Relaxed crystal structures

Ta3Co2Ir9Zn4 (Cmmm), relaxed in r2SCAN:
{"group": "Cmmm", "cell": {"a": 3.932, "b": 32.964, "c": 3.94}, "sites": [["Ta", "2a", 0, 0, 0], ["Ir", "2c", 0.5, 0, 0.5], ["Ir", "4i", 0, 0.4419, 0], ["Ir", "4j", 0, 0.0581, 0.5], ["Ta", "4i", 0, 0.1155, 0], ["Co", "4j", 0, 0.385, 0.5], ["Ir", "4i", 0, 0.3314, 0], ["Ir", "4j", 0, 0.1688, 0.5], ["Zn", "4i", 0, 0.2223, 0], ["Zn", "4j", 0, 0.2784, 0.5]]}

Ta3Co2Ir9Cd4 (Cmmm), relaxed in r2SCAN:
{"group": "Cmmm", "cell": {"a": 3.972, "b": 35.409, "c": 3.967}, "sites": [["Ta", "2a", 0, 0, 0], ["Ir", "2c", 0.5, 0, 0.5], ["Ir", "4i", 0, 0.4464, 0], ["Ir", "4j", 0, 0.0536, 0.5], ["Ta", "4i", 0, 0.1071, 0], ["Co", "4j", 0, 0.3936, 0.5], ["Ir", "4i", 0, 0.3447, 0], ["Ir", "4j", 0, 0.1549, 0.5], ["Cd", "4i", 0, 0.2153, 0], ["Cd", "4j", 0, 0.2865, 0.5]]}
